Relaxed structures from a DFT study of the reaction Si-CH3 + NH3 → Si-NH2 + CH4 of one molecule with one Si-CH3 bond in organosilicate glass (SiCOH) with two methyl groups to three Si (modelled as Si27C18O45H54)

They can include metastable forms, forms that only their symmetry keeps from distorting, and reference structures, such as a clean host or a free molecule. Many lattices were held, and may come from another functional. Learned potentials proposed many of the starting structures, and made any amorphous part.

A cell of the film with the gas or its products, at a minimum along the reaction's path (18 C, 57 H, 1 N, 45 O and 27 Si atoms), relaxed in r2SCAN+rVV10:
148
Lattice="12.1381 -0.1756 0.0355 -0.1779 12.2876 0.3125 0.0369 0.3095 12.2571" pbc="T T T"
O 1.04 7.186 0.235
O 12.004 0.63 0.299
H 10.797 4.963 0.398
H 6.942 9.954 0.38
Si 0.313 11.624 0.368
O 1.886 11.704 0.64
H 9.199 3.096 0.704
C 9.786 2.21 0.958
H 9.089 1.384 1.137
O 6.977 4.484 1.066
N 4.179 10.502 1.09
O 3.999 0.962 1.221
O 4.584 6.885 1.184
Si 10.586 9.253 1.168
Si 5.378 1.776 1.317
C 11.329 5.04 1.35
H 5.16 10.443 1.321
H 12.018 4.195 1.412
O 11.732 10.398 1.409
Si 0.077 6.803 1.491
Si 3.174 11.754 1.603
O 6.576 0.758 1.749
O 11.136 7.823 1.673
H 10.303 2.412 1.901
H 8.274 8.899 1.866
H 8.708 10.612 1.97
C 9.073 9.597 2.13
H 10.593 4.944 2.155
O 5.313 2.982 2.412
Si 6.413 4.194 2.587
O 0.976 6.713 2.837
Si 4.86 6.849 2.769
O 5.652 5.501 3.163
O 5.77 8.128 3.178
H 9.268 9.474 3.201
O 6.339 10.688 3.187
O 2.746 11.571 3.163
H 8.308 2.848 3.408
Si 6.698 12.253 3.438
O 8.434 0.137 3.493
H 11.494 0.356 3.502
H 1.499 1.535 3.495
O 1.971 9.07 3.454
O 3.484 6.886 3.607
C 7.788 3.759 3.718
H 8.515 4.578 3.748
H 1.688 3.274 3.806
Si 1.998 7.488 3.805
H 11.019 10.906 3.82
Si 5.738 9.464 4.076
H 3.008 2.153 4.163
C 1.92 2.272 4.186
Si 2.731 10.309 4.17
O 5.925 0.545 4.295
C 10.971 11.809 4.434
H 10.816 6.022 4.457
O 4.239 9.832 4.537
H 7.415 3.607 4.735
H 10.751 7.768 4.742
Si 9.28 12.13 5.055
C 10.832 6.792 5.234
O 1.552 7.297 5.342
H 11.674 11.685 5.263
O 6.643 9.274 5.399
O 1.989 10.708 5.541
O 9.383 1.151 5.712
Si 5.587 0.431 5.89
Si 1.26 2.085 5.892
O 11.794 2.17 5.94
H 9.947 6.662 5.866
O 8.713 10.84 5.878
H 9.567 4.234 6.118
H 5.263 2.809 6.177
Si 0.235 6.873 6.202
O 3.855 12.346 6.372
O 1.515 0.608 6.531
Si 7.332 10.257 6.512
H 6.931 2.359 6.601
Si 10.374 2 6.696
C 5.883 2.06 6.683
O 0.495 5.359 6.726
O 6.325 11.511 6.811
Si 2.422 11.695 6.773
O 1.983 3.172 6.868
H 3.674 5.641 6.946
C 9.647 3.654 7.042
H 8.654 3.599 7.498
O 0.113 7.869 7.483
Si 1.594 4.554 7.622
H 5.599 2.049 7.739
H 10.308 4.199 7.723
H 8.265 8.415 7.784
C 3.138 5.525 7.895
C 7.658 9.293 8.03
O 10.599 1.153 8.072
H 2.929 6.524 8.289
H 3.228 9.948 8.279
H 7.488 0.138 8.42
C 2.52 10.781 8.357
H 6.717 8.946 8.463
H 3.805 5.015 8.601
H 1.545 10.372 8.634
H 7.811 1.851 8.68
H 8.196 9.881 8.778
O 0.809 4.203 9.007
H 9.624 6.799 8.953
C 7.956 0.852 9.102
Si 11.912 7.727 9.101
H 2.848 11.44 9.169
Si 9.755 0.572 9.334
H 10.779 5.582 9.532
O 11.575 9.275 9.466
H 6.98 4.16 9.572
C 10.503 6.64 9.586
O 9.934 11.273 9.817
O 1.119 7.449 9.857
H 6.231 7.43 10.03
H 7.425 0.826 10.055
H 2.117 1.654 10.176
H 3.365 2.912 10.241
H 7.987 5.332 10.435
C 7.51 4.35 10.512
Si 11.02 10.325 10.545
H 8.296 3.595 10.615
Si 1.135 3.86 10.562
H 10.209 6.865 10.619
O 10.203 1.329 10.69
C 2.429 2.567 10.696
C 6.096 7.81 11.049
H 5.861 8.874 10.977
H 7.86 10.596 11.135
O 0.096 11.415 11.1
Si 1.78 6.84 11.193
O 3.345 7.227 11.159
O 11.876 3.251 11.304
O 1.616 5.239 11.281
H 6.225 11.277 11.376
O 5.035 5.255 11.649
H 7.053 7.713 11.573
H 2.646 2.312 11.736
O 10.343 9.535 11.803
Si 11.009 2.021 11.907
Si 6.326 4.292 11.914
Si 4.756 6.852 11.858
C 7.163 11.009 11.864
O 5.792 2.758 12.143
H 7.592 11.902 12.322
H 3.974 10.283 12.519

A cell of the film after the reaction, with the volatile product taken out (17 C, 53 H, 1 N, 45 O and 27 Si atoms), relaxed in r2SCAN+rVV10:
143
Lattice="12.1381 -0.1756 0.0355 -0.1779 12.2876 0.3125 0.0369 0.3095 12.2571" pbc="T T T"
O 0.032 0.892 0.121
O 1.026 7.288 0.21
H 10.685 5.201 0.338
H 4.023 9.887 0.27
O 1.971 11.673 0.521
H 9.278 3.045 0.807
N 4.384 10.671 0.799
C 9.938 2.201 1.031
O 4.037 1.011 1.13
O 6.999 4.548 1.122
Si 10.65 9.327 1.123
H 5.284 10.479 1.22
H 9.311 1.341 1.289
Si 5.425 1.804 1.287
H 11.895 4.324 1.27
C 11.243 5.199 1.278
O 4.442 6.762 1.276
O 11.741 10.529 1.334
Si 3.281 11.775 1.449
Si 0.085 6.9 1.485
H 8.637 10.67 1.476
H 8.293 8.939 1.595
O 6.591 0.754 1.737
O 11.228 7.977 1.798
H 10.523 2.462 1.918
C 9.02 9.716 1.854
H 10.523 5.085 2.095
O 5.342 2.983 2.41
Si 6.434 4.194 2.629
O 1.032 6.684 2.787
Si 4.827 6.796 2.839
H 9.055 9.779 2.945
O 2.869 11.517 3.004
O 5.729 8.116 3.135
O 5.669 5.484 3.246
O 6.338 10.67 3.155
O 8.469 0.073 3.448
H 8.349 2.845 3.385
O 2.044 9.047 3.363
Si 6.723 12.231 3.414
H 11.509 0.234 3.508
H 1.424 1.413 3.588
C 7.807 3.723 3.747
O 3.488 6.843 3.737
H 1.457 3.172 3.84
H 8.517 4.554 3.832
Si 2.002 7.481 3.793
H 11.011 10.793 3.937
Si 5.744 9.446 4.048
Si 2.774 10.312 4.068
C 1.788 2.208 4.245
H 2.883 2.19 4.201
O 6.001 0.524 4.31
H 10.741 6.101 4.37
O 4.256 9.832 4.533
C 10.966 11.736 4.489
H 7.433 3.496 4.75
H 10.626 7.81 4.809
Si 9.265 12.098 5.055
C 10.749 6.799 5.212
O 1.459 7.374 5.3
H 11.655 11.653 5.334
O 6.661 9.229 5.357
O 1.979 10.782 5.385
O 9.329 1.142 5.675
H 9.881 6.582 5.843
Si 5.605 0.388 5.891
O 8.679 10.828 5.895
Si 1.2 2.015 5.979
O 11.736 2.056 6.116
H 9.525 4.216 6.136
Si 0.17 6.853 6.146
H 5.408 2.78 6.275
O 3.851 12.37 6.298
Si 7.31 10.201 6.507
O 1.526 0.543 6.598
O 0.477 5.315 6.577
Si 10.255 1.955 6.749
Si 2.445 11.657 6.692
C 5.949 1.964 6.767
H 7.017 2.196 6.764
H 3.619 5.657 6.779
O 6.268 11.419 6.825
O 1.935 3.129 6.918
C 9.576 3.636 7.06
H 8.577 3.604 7.506
Si 1.563 4.576 7.548
O 0.072 7.784 7.469
C 3.107 5.564 7.743
H 5.603 1.912 7.804
H 10.243 4.162 7.752
H 8.336 8.392 7.751
C 7.641 9.201 8.001
H 3.294 9.777 8.002
O 10.304 1.11 8.134
H 2.895 6.573 8.112
C 2.606 10.609 8.184
H 3.796 5.085 8.448
H 6.709 8.754 8.36
H 1.636 10.194 8.47
H 8.084 9.793 8.807
H 7.163 12.342 8.919
O 0.783 4.358 8.962
H 9.643 6.814 8.99
H 2.982 11.191 9.032
Si 11.92 7.739 9.087
H 7.439 1.624 9.424
O 11.595 9.313 9.35
Si 9.614 0.499 9.466
C 7.781 0.585 9.456
H 7.157 4.24 9.627
C 10.511 6.689 9.646
H 10.778 5.627 9.657
O 1.153 7.525 9.837
O 9.891 11.224 9.906
H 2.108 1.767 10.083
H 3.334 3.045 10.16
H 6.376 7.776 10.337
Si 1.096 3.959 10.507
H 8.098 5.436 10.528
Si 11.076 10.307 10.499
C 2.406 2.678 10.615
C 7.642 4.442 10.589
H 8.444 3.709 10.724
H 10.205 6.984 10.656
H 7.205 12.431 10.69
O 10.16 1.309 10.758
O 0.144 11.432 11.01
O 11.822 3.316 11.205
Si 1.781 6.912 11.189
O 3.361 7.255 11.18
O 1.564 5.316 11.282
C 6.113 7.989 11.377
H 5.867 9.053 11.446
O 5.13 5.335 11.617
H 2.631 2.412 11.65
O 10.525 9.431 11.758
Si 11.058 2.051 11.879
Si 6.404 4.366 11.941
Si 4.747 6.891 11.939
H 7.01 7.813 11.985
O 5.876 2.826 12.142
Si 0.429 11.983 12.518

A cell of the film after the reaction, with the volatile product taken out (17 C, 53 H, 1 N, 45 O and 27 Si atoms), relaxed in r2SCAN+rVV10:
143
Lattice="12.1381 -0.1756 0.0355 -0.1779 12.2876 0.3125 0.0369 0.3095 12.2571" pbc="T T T"
H 10.762 5.213 0.283
O 1.951 11.797 0.555
H 9.274 3.147 0.651
C 9.863 2.246 0.84
N 4.35 10.739 0.806
H 9.169 1.418 1.02
Si 10.634 9.396 1.003
O 4.049 1.094 1.139
O 7.025 4.62 1.105
C 11.279 5.253 1.246
O 4.516 6.856 1.235
H 5.254 10.531 1.211
O 11.721 10.595 1.247
Si 5.431 1.894 1.304
H 11.937 4.382 1.301
Si 0.091 6.981 1.424
H 8.253 9.031 1.364
H 8.635 10.76 1.39
Si 3.277 11.864 1.465
O 11.196 8.039 1.682
C 8.985 9.772 1.704
O 6.602 0.867 1.786
H 10.427 2.408 1.764
H 10.524 5.168 2.034
O 5.34 3.089 2.408
Si 6.456 4.281 2.616
O 1.03 6.816 2.738
Si 4.868 6.891 2.804
H 8.984 9.755 2.797
O 2.904 11.61 3.031
Si 6.979 0.022 3.11
O 5.764 8.209 3.118
O 6.353 10.77 3.137
O 5.709 5.583 3.229
O 8.575 0.099 3.337
H 8.397 2.945 3.313
O 2.07 9.146 3.38
H 11.44 12.113 3.587
C 7.818 3.775 3.731
O 3.507 6.93 3.669
Si 2.022 7.569 3.756
H 8.5 4.613 3.911
H 1.506 1.254 3.97
Si 5.791 9.534 4.034
H 10.938 10.485 4.034
H 0.068 2.279 4.089
Si 2.822 10.395 4.087
H 1.681 2.993 4.225
H 10.796 6.056 4.32
O 6.205 0.581 4.415
C 11.015 11.515 4.397
C 1.077 2.118 4.486
O 4.304 9.904 4.539
H 7.425 3.447 4.698
H 10.68 7.775 4.721
Si 9.378 12.129 4.94
C 10.794 6.772 5.148
H 11.726 11.506 5.23
O 1.492 7.405 5.263
O 6.743 9.322 5.318
O 9.632 1.259 5.422
O 2.051 10.86 5.422
H 9.918 6.57 5.772
O 8.69 11.006 5.897
O 4.117 0.172 5.959
Si 5.711 0.415 5.968
H 10.045 4.237 6.061
Si 0.211 6.838 6.092
Si 1.051 1.901 6.325
H 5.607 2.802 6.488
O 0.546 5.293 6.487
Si 7.382 10.263 6.502
H 3.669 5.611 6.651
Si 2.599 11.665 6.742
O 1.659 0.479 6.818
Si 10.09 1.927 6.838
C 6.075 1.924 6.947
C 9.615 3.701 6.911
H 8.534 3.86 6.911
O 6.278 11.392 6.918
O 11.694 1.79 6.991
H 7.148 2.095 7.048
O 1.933 3.091 7.008
O 0.09 7.743 7.429
Si 1.612 4.598 7.516
C 3.179 5.56 7.629
H 8.647 8.512 7.576
H 10.031 4.142 7.824
C 7.843 9.18 7.903
H 3.646 9.757 7.854
O 9.357 1.096 8.026
H 5.658 1.813 7.954
H 2.989 6.585 7.967
C 2.923 10.527 8.143
H 6.991 8.564 8.205
H 3.875 5.095 8.337
H 2.002 10.032 8.463
H 8.205 9.742 8.768
O 0.836 4.516 8.945
H 9.663 6.918 9.031
Si 11.969 7.767 9.045
H 3.325 11.072 9.004
O 11.683 9.358 9.259
Si 9.403 0.454 9.511
H 7.163 4.231 9.612
H 10.79 5.692 9.643
C 10.55 6.76 9.654
O 10.027 11.323 9.742
H 6.926 11.887 9.706
O 1.208 7.561 9.788
H 2.121 1.858 9.992
C 7.69 0.176 10.118
H 3.36 3.117 10.133
H 6.305 7.944 10.232
H 7.17 1.125 10.292
Si 11.16 10.376 10.385
O 10.209 1.459 10.495
Si 1.13 4.052 10.475
H 8.127 5.444 10.468
C 2.419 2.748 10.558
C 7.66 4.458 10.562
H 8.455 3.719 10.704
H 10.288 7.052 10.677
O 0.242 11.457 10.942
O 11.843 3.413 11.145
Si 1.822 6.976 11.159
O 3.399 7.329 11.157
O 1.614 5.38 11.289
C 6.138 8.082 11.304
H 7.51 11.914 11.379
H 5.915 9.14 11.471
H 2.623 2.447 11.59
O 5.176 5.415 11.583
O 10.538 9.526 11.633
Si 11.037 2.126 11.718
H 7.079 7.854 11.818
Si 6.432 4.428 11.925
Si 4.795 6.972 11.897
O 5.885 2.898 12.15
O 12.146 1.073 12.271
O 1.079 7.678 12.414
Si 0.432 12.049 12.449
H 4.032 10.31 12.47

A cell of the film after the gas was taken out (18 C, 54 H, 45 O and 27 Si atoms), relaxed in r2SCAN+rVV10:
144
Lattice="12.1381 -0.1756 0.0355 -0.1779 12.2876 0.3125 0.0369 0.3095 12.2571" pbc="T T T"
O 12.081 0.712 0.1
O 1.141 7.305 0.258
H 10.852 5.139 0.368
H 4.006 9.606 0.644
C 4.46 10.604 0.596
H 9.301 3.157 0.685
O 1.954 11.831 0.702
C 9.857 2.235 0.872
H 9.134 1.427 1.031
H 5.463 10.548 1.026
O 4.155 1.043 1.123
Si 10.691 9.321 1.065
O 7.129 4.553 1.166
Si 5.552 1.804 1.348
C 11.368 5.185 1.331
O 4.638 6.807 1.306
O 11.752 10.538 1.327
H 12.028 4.316 1.391
H 8.312 8.902 1.408
H 8.653 10.64 1.408
Si 0.171 6.917 1.51
Si 3.376 11.812 1.46
O 11.27 7.974 1.749
C 9.024 9.665 1.741
H 10.411 2.368 1.807
O 6.679 0.741 1.851
H 10.611 5.1 2.119
O 5.456 2.996 2.452
Si 6.56 4.198 2.672
O 1.092 6.753 2.837
H 9.014 9.667 2.834
Si 4.966 6.804 2.881
O 3.158 11.469 3.032
O 5.863 8.109 3.241
O 5.794 5.485 3.291
O 6.445 10.672 3.287
O 8.673 0.006 3.392
H 8.498 2.862 3.389
O 2.192 9.07 3.418
Si 6.894 12.216 3.506
H 11.496 11.841 3.586
O 3.59 6.831 3.722
C 7.918 3.697 3.794
Si 2.12 7.498 3.824
H 0.642 1.388 4.017
H 8.599 4.536 3.97
Si 2.954 10.31 4.128
H 2.259 2.073 4.224
Si 5.886 9.429 4.165
H 10.951 10.274 4.162
H 0.84 3.123 4.34
H 10.898 5.985 4.428
O 6.329 0.543 4.492
C 11.079 11.323 4.452
C 1.222 2.123 4.578
O 4.391 9.779 4.67
H 7.517 3.381 4.761
H 10.795 7.711 4.793
Si 9.474 12.021 4.993
C 10.908 6.717 5.24
O 1.606 7.372 5.341
H 11.816 11.34 5.26
O 9.787 1.16 5.449
O 2.138 10.855 5.404
O 6.827 9.212 5.459
H 10.037 6.534 5.877
O 4.214 0.123 5.995
Si 5.808 0.365 6.034
O 8.758 10.938 5.974
H 10.144 4.158 6.08
Si 0.332 6.796 6.175
Si 1.165 1.86 6.401
H 5.715 2.753 6.553
O 0.675 5.252 6.566
Si 7.462 10.199 6.607
H 3.796 5.552 6.793
Si 2.691 11.612 6.752
O 1.762 0.423 6.866
Si 10.201 1.849 6.867
C 9.708 3.619 6.925
H 8.626 3.772 6.912
C 6.154 1.869 7.028
O 6.353 11.334 6.993
O 11.804 1.743 7.054
O 2.046 3.04 7.104
H 7.225 2.028 7.17
O 0.215 7.704 7.511
Si 1.718 4.546 7.611
H 8.671 8.427 7.708
H 10.111 4.064 7.843
C 3.286 5.502 7.762
H 3.667 9.622 7.783
O 9.457 1.017 8.048
H 5.696 1.764 8.018
C 7.93 9.162 8.04
H 3.095 6.526 8.098
C 2.997 10.422 8.113
H 7.058 8.621 8.418
H 2.059 9.972 8.449
H 3.966 5.032 8.482
H 8.372 9.741 8.855
O 0.91 4.46 9.022
H 3.454 10.92 8.975
H 9.75 6.915 9.086
Si -0.07 7.904 9.086
O 11.791 9.323 9.331
Si 9.475 0.399 9.543
H 7.202 4.208 9.658
H 10.862 5.654 9.654
C 10.635 6.724 9.702
H 7.01 11.808 9.699
O 10.116 11.277 9.818
O 1.292 7.512 9.886
H 2.156 1.787 10.092
H 3.404 3.039 10.239
H 7.224 1.056 10.273
H 6.431 7.694 10.266
C 7.574 12.396 10.43
O 10.237 1.434 10.531
H 8.142 5.453 10.493
Si 11.25 10.33 10.46
Si 1.179 3.993 10.555
C 7.721 4.448 10.594
C 2.457 2.678 10.656
H 8.549 3.741 10.704
H 10.377 6.984 10.734
O 0.315 11.421 11.037
O 11.882 3.364 11.209
O 3.484 7.23 11.242
Si 1.902 6.909 11.25
C 6.247 7.92 11.32
O 1.664 5.316 11.375
H 6.024 8.987 11.407
H 7.565 11.855 11.384
H 2.646 2.385 11.691
O 5.227 5.293 11.696
O 10.623 9.459 11.691
Si 11.045 2.092 11.772
H 4.581 11.186 11.795
H 7.178 7.725 11.867
Si 6.532 4.355 11.99
Si 4.885 6.87 11.97
O 6.058 2.799 12.205
Si 0.454 12.019 12.549

A cell of the film with the gas or its products, at a minimum along the reaction's path (18 C, 57 H, 1 N, 45 O and 27 Si atoms), relaxed in r2SCAN+rVV10:
148
Lattice="12.579 0.0609 0.2249 0.062 11.8359 0.0011 0.2299 -0.0009 12.4264" pbc="T T T"
C 6.676 8.957 0.167
O 7.986 11.51 0.319
O 12.355 11.747 0.338
H 10.303 2.18 0.394
C 11.318 2.59 0.383
Si 2.507 9.175 0.461
O 0.886 9.3 0.451
O 3.113 10.68 0.453
Si 4.266 11.799 0.451
H 2.933 4.306 0.584
H 5.886 8.366 0.638
H 8.838 5.771 0.741
O 3.603 1.301 1.132
Si 2.164 2.054 1.107
C 10.714 9.566 1.12
Si 6.955 10.512 1.11
H 6.853 1.712 1.249
H 5.483 4.764 1.242
Si 12.342 10.396 1.218
H 10.473 6.174 1.298
H 5.928 6.472 1.299
O 5.55 11.321 1.307
N 6.428 2.629 1.382
H 11.592 2.834 1.415
C 2.412 3.838 1.425
H 9.908 10.25 1.395
H 1.46 4.356 1.579
H 9.8 4.569 1.616
C 9.556 5.635 1.557
H 4.28 5.985 1.711
C 5.328 5.699 1.791
H 10.668 8.685 1.766
H 7.095 3.167 1.934
H 5.622 2.471 1.986
C 3.008 8.327 2.012
H 2.582 7.321 2.078
O 1.182 1.398 2.216
H 4.089 8.256 2.156
H 3.026 3.969 2.32
O 0.151 10.808 2.519
H 8.991 1.801 2.593
O 7.553 10.224 2.596
H 2.604 8.907 2.851
O 8.404 7.765 3.04
Si 0.39 0.405 3.204
Si 8.849 6.207 3.153
O 7.529 5.306 3.514
Si 5.9 5.52 3.522
C 8.8 1.663 3.664
Si 8.122 9.216 3.738
H 8.388 0.658 3.789
O 11.584 1.192 3.837
H 10.444 10.067 3.797
H 2.637 5.42 3.897
H 8.039 2.39 3.963
O 5.225 4.228 4.249
H 0.887 5.397 4.215
O 9.936 6.035 4.365
O 5.548 6.835 4.431
O 1.294 0.149 4.525
C 9.653 9.857 4.522
Si 10.358 1.941 4.583
O 10.698 3.539 4.648
C 1.876 5.445 4.681
O 6.973 9 4.889
H 4.837 1.342 5.126
H 9.471 10.765 5.103
O 1.797 2.62 5.247
H 1.965 6.411 5.189
H 10.027 9.092 5.213
H 6.531 1.727 5.47
Si 10.217 4.867 5.452
Si 6.319 7.687 5.576
Si 1.507 1.126 5.797
C 5.5 1.889 5.802
Si 5.144 3.686 5.799
Si 2.125 4.088 5.896
O 10.265 1.415 6.129
O 7.5 6.78 6.225
O 8.869 4.541 6.295
O 3.671 4.055 6.412
H 7.304 11.071 6.428
O 11.396 5.326 6.471
O 2.727 0.615 6.716
O 0.182 1.085 6.708
O 6.242 4.486 6.696
O 5.287 8.076 6.747
H 5.402 1.453 6.799
H 11.712 9.411 6.908
Si 7.603 5.323 6.967
H 12.739 7.976 7.007
O 1.113 4.285 7.168
H 8.357 0.337 7.257
O 4.066 10.278 7.329
H 8.728 10.433 7.267
C 7.941 11.192 7.31
Si 11.282 1.578 7.382
C 12.122 8.662 7.596
Si 12.107 4.547 7.732
Si 2.921 11.294 7.841
O 11.339 3.112 7.884
H 11.284 8.091 8.008
Si 4.849 9.02 7.977
O 1.528 10.508 7.962
O 10.765 0.591 8.551
Si 0.501 9.474 8.674
C 7.839 5.558 8.774
O 6.129 9.578 8.798
Si 6.944 10.999 8.829
O 5.844 0.418 8.945
H 4.212 3.053 8.863
H 8.641 6.277 8.967
O 3.896 8.202 8.98
H 2.431 5.507 9.242
H 6.923 5.955 9.225
O 3.259 0.088 9.274
H 8.087 4.619 9.279
C 11.926 5.44 9.324
H 12.454 6.395 9.344
H 10.87 5.616 9.552
O 1.335 8.452 9.625
H 8.242 2.099 9.825
O 12.058 10.408 9.819
Si 4.576 0.848 9.877
C 4.32 2.663 9.882
Si 11.4 11.873 9.969
H 12.34 4.811 10.12
Si 2.764 7.809 10.081
C 2.67 5.979 10.201
O 7.848 10.956 10.18
H 3.396 2.896 10.422
H 5.148 3.191 10.367
O 12.422 1.132 10.498
H 3.639 5.588 10.53
C 8.108 1.889 10.894
H 1.918 5.668 10.933
O 10.192 11.753 11.031
Si 8.528 0.125 11.219
H 7.082 2.132 11.176
O 4.895 0.265 11.36
H 8.761 2.566 11.453
O 3.198 8.414 11.528
H 6.596 9.171 11.566
Si 12.721 1.361 12.086
O 1.68 1.807 12.074
H 11.529 3.519 12.232
H 10.774 9.247 12.512
H 7.814 8.345 12.555

A cell of the film with the gas or its products, at a minimum along the reaction's path (18 C, 57 H, 1 N, 45 O and 27 Si atoms), relaxed in r2SCAN+rVV10:
148
Lattice="12.579 0.0609 0.2249 0.062 11.8359 0.0011 0.2299 -0.0009 12.4264" pbc="T T T"
H 3.138 3.936 0.28
Si 2.519 9.006 0.25
O 8.289 10.911 0.291
O 12.003 11.822 0.41
H 7.358 7.921 0.469
C 6.533 8.642 0.479
Si 4.43 11.494 0.472
H 9.007 5.717 0.631
O 3.58 10.147 0.691
Si 2.238 1.761 0.991
C 11.01 9.194 1.021
Si 12.4 10.384 1.047
O 3.629 0.939 1.127
H 11.629 2.876 1.082
C 2.542 3.564 1.119
H 1.596 4.116 1.127
H 5.716 8.246 1.094
H 10.653 5.992 1.222
Si 7.092 10.255 1.181
O 5.861 11.325 1.201
H 5.658 6.139 1.28
H 1.624 6.977 1.282
H 10.084 9.657 1.368
H 9.87 4.425 1.476
H 5.069 4.591 1.463
C 9.701 5.506 1.452
C 2.381 7.721 1.558
H 3.317 7.184 1.741
H 11.234 8.333 1.659
N 5.336 5.442 1.941
H 3.063 3.797 2.052
O 1.208 1.31 2.154
O 0.297 10.653 2.36
H 9.024 1.643 2.468
H 2.069 8.18 2.504
O 7.659 10.072 2.691
O 8.585 7.625 2.982
Si 0.45 0.242 3.094
Si 9.005 6.059 3.059
H 4.653 9.152 3.249
O 7.686 5.163 3.414
H 3.578 10.565 3.421
C 8.84 1.525 3.543
Si 6.059 5.316 3.468
H 8.41 0.53 3.687
O 11.608 0.949 3.725
H 10.6 9.954 3.729
H 8.098 2.275 3.836
H 2.819 5.206 3.783
Si 8.31 9.036 3.76
C 4.17 9.825 3.961
H 1.068 5.189 4.095
O 5.432 4.014 4.198
O 10.086 5.863 4.271
O 5.737 6.653 4.341
O 1.423 11.807 4.404
Si 10.413 1.764 4.454
O 10.821 3.35 4.495
C 9.86 9.69 4.489
C 2.055 5.235 4.566
H 3.516 9.25 4.62
H 4.93 10.327 4.561
O 7.218 8.76 4.943
H 4.92 1.117 4.998
O 1.953 2.418 5.141
H 2.146 6.207 5.065
H 10.295 8.908 5.121
H 9.681 10.568 5.116
Si 10.361 4.668 5.327
H 6.619 1.431 5.388
Si 6.476 7.457 5.542
Si 1.605 0.933 5.678
C 5.587 1.625 5.701
Si 5.296 3.434 5.728
Si 2.282 3.885 5.792
O 10.325 1.27 6.013
O 9.023 4.322 6.179
O 7.591 6.513 6.243
O 3.825 3.841 6.324
O 11.553 5.114 6.335
H 7.37 10.859 6.437
O 2.8 0.378 6.603
O 0.265 0.922 6.564
H 0.203 7.748 6.554
O 5.38 7.87 6.638
H 5.448 1.176 6.688
O 6.409 4.17 6.662
H 11.753 9.245 6.723
Si 7.754 5.035 6.916
O 1.256 4.077 7.057
Si 11.368 1.406 7.247
H 8.436 0.061 7.33
O 4.112 10.046 7.268
H 8.755 10.147 7.277
C 7.99 10.929 7.337
C 12.155 8.47 7.385
Si 12.249 4.35 7.61
Si 2.956 11.067 7.739
O 11.457 2.929 7.785
H 11.313 7.882 7.763
O 1.554 10.291 7.832
Si 4.886 8.765 7.877
O 10.86 0.395 8.395
Si 0.514 9.242 8.5
C 8.038 5.202 8.725
O 3.894 7.873 8.772
O 6.127 9.302 8.768
Si 6.957 10.714 8.832
O 5.864 0.141 8.945
H 4.308 2.788 8.862
H 8.805 5.956 8.928
H 8.357 4.256 9.174
C 12.057 5.273 9.18
H 7.117 5.526 9.221
H 12.566 6.239 9.175
O 3.32 11.706 9.178
H 2.45 5.233 9.306
H 10.999 5.431 9.41
O 1.332 8.182 9.425
O 12.057 10.151 9.655
Si 4.574 0.564 9.848
Si 11.447 11.637 9.811
C 4.384 2.39 9.881
Si 2.775 7.601 9.916
H 12.486 4.673 9.989
C 2.688 5.79 10.218
O 7.831 10.647 10.198
H 7.988 1.934 10.271
O 12.508 0.829 10.383
H 3.464 2.662 10.409
H 5.232 2.88 10.37
H 3.663 5.44 10.575
O 10.209 11.563 10.829
H 1.942 5.541 10.98
Si 8.648 11.584 11.245
C 7.965 1.485 11.27
O 3.242 8.378 11.262
O 4.873 11.761 11.322
H 6.936 1.52 11.638
Si 12.739 1.223 11.947
H 8.574 2.102 11.939
H 6.391 8.759 11.881
O 1.761 1.372 11.987
H 12.229 3.644 11.957
H 10.763 2.672 12.129
C 11.815 2.744 12.421
H 11.072 8.839 12.425
O 1.308 9.713 12.423
